Relaxed structures from a DFT study of Pt on Mo's site at the 1/2⟨111⟩ screw dislocation in Mo (Im-3m)

They can include metastable forms and reference structures, such as a clean host or a free molecule. Learned potentials proposed many of the starting structures, and made any amorphous part.

The defect in the perfect supercell (Mo215Pt), relaxed in PBEsol with the first 36 atoms held:
216
Lattice="20.444 0 -0.9035 11.4997 19.9182 0 0 0 8.1315" pbc="T T T"
Mo 7.667 8.853 0
Mo 11.5 11.066 0
Mo 23 13.279 0
Mo 19.166 15.492 0
Mo 10.222 8.853 0.904
Mo 6.389 11.066 0.904
Mo 17.889 13.279 0.904
Mo 21.722 15.492 0.904
Mo 8.944 6.639 1.807
Mo 8.944 11.066 1.807
Mo 20.444 13.279 1.807
Mo 20.444 17.705 1.807
Mo 7.667 8.853 2.711
Mo 11.5 11.066 2.711
Mo 23 13.279 2.711
Mo 19.166 15.492 2.711
Mo 10.222 8.853 3.614
Mo 6.389 11.066 3.614
Mo 17.889 13.279 3.614
Mo 21.722 15.492 3.614
Mo 8.944 6.639 4.518
Mo 8.944 11.066 4.518
Mo 20.444 13.279 4.518
Mo 20.444 17.705 4.518
Mo 7.667 8.853 5.421
Mo 11.5 11.066 5.421
Mo 23 13.279 5.421
Mo 19.166 15.492 5.421
Mo 10.222 8.853 6.325
Mo 6.389 11.066 6.325
Mo 17.889 13.279 6.325
Mo 21.722 15.492 6.325
Mo 8.944 6.639 7.228
Mo 8.944 11.066 7.228
Mo 20.444 13.279 7.228
Mo 20.444 17.705 7.228
Mo 7.665 0 0.001
Mo 15.332 0 0.001
Mo 3.833 2.213 -0.001
Mo 11.499 2.213 -0.001
Pt 19.165 2.211 -0.001
Mo 7.666 4.426 0.001
Mo 15.332 4.427 0
Mo 3.832 6.638 0
Mo 11.498 6.64 0.001
Mo 19.168 6.638 -0.001
Mo 15.332 8.854 0.001
Mo 23.002 8.856 -0.001
Mo 19.167 11.065 0
Mo 7.667 13.28 0.001
Mo 15.333 13.277 0
Mo 11.498 15.494 0.001
Mo 26.831 15.489 0.002
Mo 15.331 17.707 0
Mo 22.999 17.706 0.001
Mo 30.664 17.707 0.001
Mo 2.556 0 0.903
Mo 10.223 0 0.903
Mo 6.389 2.213 0.905
Mo 14.055 2.213 0.906
Mo 2.557 4.427 0.903
Mo 10.223 4.426 0.903
Mo 17.861 4.475 0.921
Mo 6.389 6.639 0.904
Mo 14.057 6.638 0.904
Mo 21.721 6.64 0.904
Mo 17.89 8.851 0.903
Mo 14.055 11.068 0.904
Mo 21.722 11.066 0.903
Mo 10.222 13.28 0.904
Mo 25.555 13.279 0.904
Mo 14.056 15.491 0.904
Mo 17.89 17.705 0.903
Mo 25.557 17.707 0.904
Mo 29.36 19.872 0.921
Mo 5.109 0.001 1.807
Mo 12.778 0.001 1.808
Mo 20.42 0.041 1.78
Mo 1.331 2.213 1.823
Mo 8.947 2.213 1.807
Mo 16.653 2.213 1.782
Mo 5.108 4.426 1.807
Mo 12.778 4.426 1.808
Mo 20.422 4.386 1.778
Mo 16.603 6.654 1.814
Mo 5.112 8.852 1.807
Mo 12.777 8.855 1.808
Mo 20.445 8.851 1.806
Mo 16.611 11.065 1.808
Mo 24.278 11.067 1.808
Mo 12.777 13.279 1.808
Mo 8.945 15.494 1.808
Mo 16.61 15.493 1.806
Mo 24.277 15.491 1.808
Mo 12.777 17.704 1.807
Mo 28.101 17.69 1.815
Mo 7.668 0 2.711
Mo 15.332 0.002 2.712
Mo 3.849 2.214 2.717
Mo 11.5 2.213 2.71
Mo 7.668 4.425 2.711
Mo 15.333 4.424 2.712
Mo 22.998 4.429 2.71
Mo 3.832 6.639 2.709
Mo 11.501 6.64 2.711
Mo 19.168 6.64 2.711
Mo 15.333 8.851 2.714
Mo 23 8.852 2.709
Mo 19.166 11.065 2.71
Mo 7.666 13.278 2.712
Mo 15.333 13.28 2.711
Mo 11.499 15.494 2.711
Mo 26.834 15.494 2.715
Mo 15.332 17.705 2.71
Mo 23.001 17.705 2.711
Mo 19.161 2.211 2.753
Mo 2.554 -0.002 3.613
Mo 10.222 0 3.614
Mo 17.888 0 3.619
Mo 6.389 2.213 3.616
Mo 14.071 2.213 3.607
Mo 10.222 4.427 3.614
Mo 17.889 4.428 3.616
Mo 6.389 6.639 3.614
Mo 14.056 6.641 3.615
Mo 21.714 6.624 3.604
Mo 17.889 8.853 3.615
Mo 14.057 11.065 3.615
Mo 21.721 11.067 3.613
Mo 10.221 13.281 3.614
Mo 25.556 13.28 3.614
Mo 14.054 15.492 3.613
Mo 10.223 17.706 3.615
Mo 17.888 17.706 3.614
Mo 25.554 17.705 3.616
Mo 5.111 0.001 4.518
Mo 12.777 0.001 4.518
Mo 1.28 2.214 4.519
Mo 8.944 2.213 4.518
Mo 16.609 2.213 4.516
Mo 5.111 4.426 4.518
Mo 12.778 4.426 4.518
Mo 20.445 4.427 4.513
Mo 16.621 6.623 4.527
Mo 5.112 8.852 4.516
Mo 12.776 8.852 4.519
Mo 20.445 8.854 4.516
Mo 16.611 11.067 4.519
Mo 24.277 11.064 4.518
Mo 12.777 13.278 4.517
Mo 8.944 15.491 4.519
Mo 16.612 15.493 4.516
Mo 24.277 15.493 4.519
Mo 12.768 17.722 4.508
Mo 28.119 17.721 4.528
Mo 0 -0.001 5.42
Mo 7.667 -0.001 5.422
Mo 15.335 -0.002 5.422
Mo 3.818 2.214 5.429
Mo 11.5 2.213 5.42
Mo 19.173 2.217 5.378
Mo 7.667 4.426 5.421
Mo 15.334 4.429 5.422
Mo 3.834 6.64 5.42
Mo 11.5 6.639 5.421
Mo 19.166 6.639 5.421
Mo 15.334 8.853 5.423
Mo 22.999 8.851 5.417
Mo 19.168 11.064 5.421
Mo 7.667 13.279 5.423
Mo 15.332 13.28 5.42
Mo 11.5 15.491 5.421
Mo 26.833 15.492 5.423
Mo 15.333 17.704 5.42
Mo 23 17.706 5.421
Mo 2.556 0.002 6.323
Mo 10.221 0.001 6.324
Mo 6.388 2.213 6.325
Mo 14.04 2.213 6.318
Mo 2.556 4.425 6.324
Mo 10.22 4.426 6.324
Mo 6.387 6.64 6.325
Mo 14.056 6.64 6.325
Mo 21.732 6.655 6.317
Mo 17.889 8.851 6.325
Mo 14.055 11.065 6.324
Mo 21.723 11.067 6.323
Mo 10.222 13.28 6.326
Mo 25.555 13.278 6.324
Mo 14.055 15.494 6.321
Mo 10.221 17.705 6.325
Mo 17.887 17.705 6.325
Mo 25.556 17.706 6.326
Mo 17.911 0.041 6.354
Mo 21.68 2.213 6.35
Mo 17.912 4.385 6.352
Mo 5.111 0.001 7.228
Mo 12.78 0 7.229
Mo 8.942 2.213 7.228
Mo 16.556 2.215 7.212
Mo 5.11 4.426 7.228
Mo 12.78 4.426 7.229
Mo 20.472 4.472 7.212
Mo 16.612 6.641 7.228
Mo 5.112 8.854 7.227
Mo 12.778 8.852 7.229
Mo 20.444 8.851 7.228
Mo 16.611 11.066 7.228
Mo 24.277 11.066 7.228
Mo 12.778 13.279 7.228
Mo 8.944 15.494 7.23
Mo 16.612 15.49 7.228
Mo 24.277 15.493 7.229
Mo 12.786 17.691 7.222
Mo 28.112 17.705 7.229
Mo 11.529 19.87 8.114
